Relaxed structures: R-3m RbTbSe2(0001) on I4/mmm Ba2ZrS4(001)

10 cells of RbTbSe2(0001) on 6 of Ba2ZrS4(001), with [1-540] along [2-10]; the film is strained by −0.2% and −4.0% in the plane and +1.4% along its normal. The learned potential PET-MAD placed the film on the substrate, for up to three pairs of terminations. DFT then relaxed up to 6 Å on each side of the interface, with the rest of the substrate held and the rest of the film rigid, and the same atoms of each slab alone.

The interface (36 Ba, 30 Rb, 72 S, 60 Se, 30 Tb and 18 Zr atoms), relaxed in r2SCAN+rVV10:
246
Lattice="4.9585 9.917 0 -9.917 9.917 0 0 0 60.48" pbc="T T F"
S -0.006 4.953 6.535
S -4.964 9.911 6.535
S -0.006 9.911 6.535
S 4.952 9.911 6.535
S -4.964 14.87 6.535
S -0.006 14.87 6.535
Ba -2.472 2.478 6.97
Ba -7.431 7.436 6.97
Ba -2.472 7.436 6.97
Ba 2.486 7.436 6.97
Ba -7.431 12.395 6.97
Ba -2.472 12.395 6.97
S 0.006 2.477 9.109
Zr -4.955 4.956 9.073
S -2.478 4.956 9.108
Zr 0.003 4.956 9.073
S -4.952 7.435 9.109
S 0.006 7.435 9.109
Zr -9.914 9.915 9.073
S -7.437 9.915 9.108
Zr -4.955 9.915 9.073
S -2.478 9.915 9.108
Zr 0.003 9.915 9.073
S 2.48 9.915 9.108
S -4.952 12.393 9.109
S 0.006 12.393 9.109
S -7.437 14.873 9.108
Zr -4.955 14.873 9.073
S -2.478 14.873 9.108
S -4.952 17.352 9.109
Ba -2.479 2.479 11.345
Ba -7.438 7.438 11.345
Ba -2.479 7.438 11.345
Ba 2.479 7.438 11.345
Ba -7.438 12.396 11.345
Ba -2.479 12.396 11.345
S 0 0 11.688
S -4.958 4.958 11.688
S 0 4.958 11.688
S -4.958 9.917 11.688
S 0 9.917 11.688
S -4.958 14.875 11.688
S -2.479 2.479 14.411
S -7.438 7.438 14.411
S -2.479 7.438 14.411
S 2.479 7.438 14.411
S -7.438 12.396 14.411
S -2.479 12.396 14.411
Ba 0 0 14.754
Ba -4.958 4.958 14.754
Ba 0 4.958 14.754
Ba -4.958 9.917 14.754
Ba 0 9.917 14.754
Ba -4.958 14.875 14.754
Zr -2.479 2.479 16.99
S 0 2.479 16.99
S -2.479 4.958 16.99
S 2.479 4.959 16.99
Zr -7.438 7.438 16.99
S -4.958 7.438 16.99
Zr -2.479 7.438 16.99
S 0 7.438 16.99
Zr 2.479 7.438 16.99
S -7.438 9.917 16.99
S -2.479 9.917 16.99
S 2.479 9.917 16.99
Zr -7.438 12.396 16.99
S -4.958 12.396 16.99
Zr -2.479 12.396 16.99
S 0 12.396 16.99
S -2.479 14.875 16.99
S -4.958 17.355 16.99
Ba 0 0 19.227
Ba -4.958 4.958 19.227
Ba 0 4.958 19.227
Ba -4.958 9.917 19.227
Ba 0 9.917 19.227
Ba -4.958 14.875 19.227
S -2.479 2.479 19.57
S -7.438 7.438 19.57
S -2.479 7.438 19.57
S 2.479 7.438 19.57
S -7.438 12.396 19.57
S -2.479 12.396 19.57
S 0 0 22.293
S -4.958 4.958 22.293
S 0 4.958 22.293
S -4.958 9.917 22.293
S 0 9.917 22.293
S -4.958 14.875 22.293
Ba -2.479 2.479 22.636
Ba -7.438 7.438 22.636
Ba -2.479 7.438 22.636
Ba 2.479 7.438 22.636
Ba -7.438 12.396 22.636
Ba -2.479 12.396 22.636
S -2.478 4.962 24.837
S -4.972 7.447 24.848
S -2.478 9.915 24.766
S 0.012 12.388 24.847
S 0.004 2.466 24.911
Zr -0.003 4.94 24.897
Zr -4.957 4.959 24.879
S 0.015 7.421 24.9
Zr -4.95 9.933 24.894
Zr -0.006 9.901 24.891
S 2.475 9.917 24.942
S -4.972 12.414 24.902
Zr -4.951 14.894 24.901
S -2.476 14.872 24.852
S -4.957 17.361 24.894
Zr -4.957 19.831 24.92
S 2.482 4.961 24.953
S -7.431 9.925 24.955
Ba -2.534 7.469 26.886
Ba -2.423 12.354 26.884
Ba -7.34 7.391 26.983
Ba 2.441 7.451 27.039
Ba 2.382 12.46 26.974
Ba -7.398 12.412 27.051
S -4.939 4.96 27.436
S -0.085 4.877 27.501
S -4.77 9.934 27.468
S -0.172 9.899 27.464
S -4.868 14.944 27.517
S -4.963 19.784 27.543
Rb -2.464 9.784 30.407
Rb -4.602 17.665 30.447
Rb -0.41 1.74 30.468
Rb -1.383 5.709 30.477
Rb -3.602 13.788 30.478
Se -2.179 3.463 32.633
Se -3.169 7.455 32.6
Se -7.163 8.444 32.602
Se -0.188 10.434 32.648
Se -4.178 11.432 32.636
Se -8.106 12.423 32.644
Se -1.203 14.397 32.625
Se 0.828 6.472 32.661
Se 3.744 9.431 32.674
Se -5.193 15.4 32.691
Tb 0.13 4.172 34.236
Tb -3.875 5.156 34.178
Tb -0.87 8.144 34.221
Tb -4.867 9.117 34.173
Tb -8.796 10.12 34.231
Tb 2.07 11.11 34.229
Tb -1.858 12.108 34.221
Tb -5.847 13.087 34.241
Tb -2.846 16.075 34.226
Tb 3.067 7.148 34.267
Se -0.568 1.871 35.84
Se -1.574 5.836 35.823
Se -5.508 6.836 35.82
Se -2.571 9.8 35.824
Se -6.502 10.783 35.836
Se 0.429 12.799 35.837
Se -3.54 13.773 35.846
Se 2.411 4.84 35.865
Se 1.408 8.825 35.864
Se -4.525 17.743 35.854
Rb -2.252 3.559 38.238
Rb 0.723 6.534 38.238
Rb -3.244 7.526 38.238
Rb -7.211 8.517 38.238
Rb 3.698 9.509 38.238
Rb -0.269 10.501 38.238
Rb -4.236 11.492 38.238
Rb -8.202 12.484 38.238
Rb -1.26 14.468 38.238
Rb -5.227 15.459 38.238
Se 0.071 4.211 40.642
Se -3.896 5.202 40.642
Se 3.046 7.186 40.642
Se -0.921 8.177 40.642
Se -4.888 9.169 40.642
Se -8.855 10.161 40.642
Se 2.054 11.152 40.642
Se -1.913 12.144 40.642
Se -5.88 13.136 40.642
Se -2.904 16.111 40.642
Tb -0.6 1.906 42.243
Tb 2.375 4.881 42.243
Tb -1.591 5.873 42.243
Tb -5.558 6.865 42.243
Tb 1.384 8.848 42.243
Tb -2.583 9.84 42.243
Tb -6.55 10.832 42.243
Tb 0.392 12.815 42.243
Tb -3.575 13.807 42.243
Tb -4.567 17.773 42.243
Se -2.261 3.567 43.846
Se 0.714 6.542 43.846
Se -3.252 7.534 43.846
Se -7.219 8.526 43.846
Se 3.689 9.518 43.846
Se -0.278 10.509 43.846
Se -4.244 11.501 43.846
Se -8.211 12.493 43.846
Se -1.269 14.476 43.846
Se -5.236 15.468 43.846
Rb 0.062 4.22 46.248
Rb -3.905 5.212 46.248
Rb 3.037 7.195 46.248
Rb -0.93 8.187 46.248
Rb -4.897 9.178 46.248
Rb -8.864 10.17 46.248
Rb 2.045 11.162 46.248
Rb -1.922 12.154 46.248
Rb -5.888 13.145 46.248
Rb -2.913 16.12 46.248
Se -0.59 1.897 48.651
Se 2.385 4.872 48.651
Se -1.582 5.864 48.651
Se -5.549 6.855 48.651
Se 1.393 8.839 48.651
Se -2.574 9.83 48.651
Se -6.541 10.822 48.651
Se 0.401 12.805 48.651
Se -3.566 13.797 48.651
Se -4.557 17.764 48.651
Tb -2.279 3.559 50.245
Tb -3.271 7.526 50.245
Tb 3.671 9.509 50.245
Tb -4.262 11.493 50.245
Tb -5.254 15.46 50.245
Tb 0.729 6.54 50.253
Tb -7.204 8.523 50.253
Tb -0.263 10.507 50.253
Tb -8.196 12.49 50.253
Tb -1.254 14.473 50.253
Se 0.054 4.243 51.836
Se -3.943 5.229 51.834
Se 2.999 7.213 51.834
Se -0.938 8.209 51.836
Se -4.934 9.196 51.834
Se -8.871 10.193 51.836
Se 2.007 11.18 51.834
Se -1.93 12.176 51.836
Se -5.926 13.163 51.834
Se -2.921 16.143 51.836
Rb -0.67 1.946 53.965
Rb -1.661 5.913 53.965
Rb -2.653 9.88 53.965
Rb -3.645 13.847 53.965
Rb -4.636 17.814 53.965

The strained slab of R-3m RbTbSe2(0001) alone (30 Rb, 60 Se and 30 Tb atoms), relaxed in r2SCAN+rVV10:
120
Lattice="4.9585 9.917 0 -9.917 9.917 0 0 0 38.4" pbc="T T F"
Rb -0.496 1.805 7.532
Rb -1.484 5.771 7.533
Rb -2.485 9.74 7.533
Rb -3.464 13.702 7.534
Rb -4.459 17.672 7.532
Se -2.206 3.484 9.59
Se 0.806 6.468 9.588
Se -3.198 7.45 9.59
Se -7.127 8.452 9.589
Se 3.745 9.434 9.589
Se -0.188 10.436 9.586
Se -4.19 11.418 9.592
Se -8.12 12.419 9.588
Se -1.177 14.402 9.59
Se -5.18 15.384 9.589
Tb 0.129 4.172 11.195
Tb -3.879 5.154 11.189
Tb 3.063 7.137 11.188
Tb -0.862 8.139 11.194
Tb -4.871 9.121 11.19
Tb -8.796 10.122 11.195
Tb 2.07 11.104 11.187
Tb -1.854 12.105 11.197
Tb -5.863 13.088 11.189
Tb -2.845 16.072 11.196
Se -0.577 1.867 12.782
Se 2.413 4.849 12.794
Se -1.568 5.834 12.783
Se -5.52 6.832 12.795
Se 1.422 8.815 12.793
Se -2.56 9.8 12.783
Se -6.512 10.799 12.795
Se 0.43 12.782 12.794
Se -3.552 13.768 12.783
Se -4.544 17.735 12.782
Rb -2.25 3.55 15.187
Rb 0.725 6.525 15.187
Rb -3.242 7.516 15.187
Rb -7.208 8.508 15.187
Rb 3.7 9.5 15.187
Rb -0.267 10.491 15.187
Rb -4.233 11.483 15.187
Rb -8.2 12.475 15.187
Rb -1.258 14.458 15.187
Rb -5.225 15.45 15.187
Se 0.073 4.201 17.59
Se -3.894 5.193 17.59
Se 3.048 7.176 17.59
Se -0.919 8.168 17.59
Se -4.886 9.16 17.59
Se -8.852 10.151 17.59
Se 2.056 11.143 17.59
Se -1.911 12.135 17.59
Se -5.877 13.127 17.59
Se -2.902 16.102 17.59
Tb -0.598 1.897 19.192
Tb 2.377 4.872 19.192
Tb -1.589 5.864 19.192
Tb -5.556 6.855 19.192
Tb 1.386 8.839 19.192
Tb -2.581 9.83 19.192
Tb -6.548 10.822 19.192
Tb 0.394 12.806 19.192
Tb -3.573 13.797 19.192
Tb -4.564 17.764 19.192
Se -2.259 3.558 20.794
Se 0.716 6.533 20.794
Se -3.25 7.525 20.794
Se -7.217 8.516 20.794
Se 3.691 9.508 20.794
Se -0.275 10.5 20.794
Se -4.242 11.492 20.794
Se -8.209 12.483 20.794
Se -1.267 14.467 20.794
Se -5.234 15.458 20.794
Rb 0.064 4.211 23.196
Rb -3.903 5.202 23.196
Rb 3.039 7.186 23.196
Rb -0.928 8.177 23.196
Rb -4.894 9.169 23.196
Rb -8.861 10.161 23.196
Rb 2.047 11.152 23.196
Rb -1.919 12.144 23.196
Rb -5.886 13.136 23.196
Rb -2.911 16.111 23.196
Se -0.588 1.887 25.6
Se 2.387 4.862 25.6
Se -1.58 5.854 25.6
Se -5.547 6.846 25.6
Se 1.395 8.829 25.6
Se -2.572 9.821 25.6
Se -6.538 10.813 25.6
Se 0.403 12.796 25.6
Se -3.563 13.788 25.6
Se -4.555 17.754 25.6
Tb -2.277 3.55 27.193
Tb 0.731 6.53 27.202
Tb -3.268 7.517 27.193
Tb -7.202 8.514 27.202
Tb 3.673 9.5 27.193
Tb -0.26 10.497 27.202
Tb -4.26 11.483 27.193
Tb -8.194 12.481 27.202
Tb -1.252 14.464 27.202
Tb -5.252 15.45 27.193
Se 0.056 4.233 28.785
Se -3.94 5.22 28.782
Se 3.001 7.203 28.782
Se -0.936 8.2 28.785
Se -4.932 9.187 28.782
Se -8.869 10.183 28.785
Se 2.01 11.17 28.782
Se -1.927 12.167 28.785
Se -5.924 13.154 28.782
Se -2.919 16.134 28.785
Rb -0.667 1.937 30.913
Rb -1.659 5.904 30.913
Rb -2.651 9.871 30.913
Rb -3.643 13.837 30.913
Rb -4.634 17.804 30.913
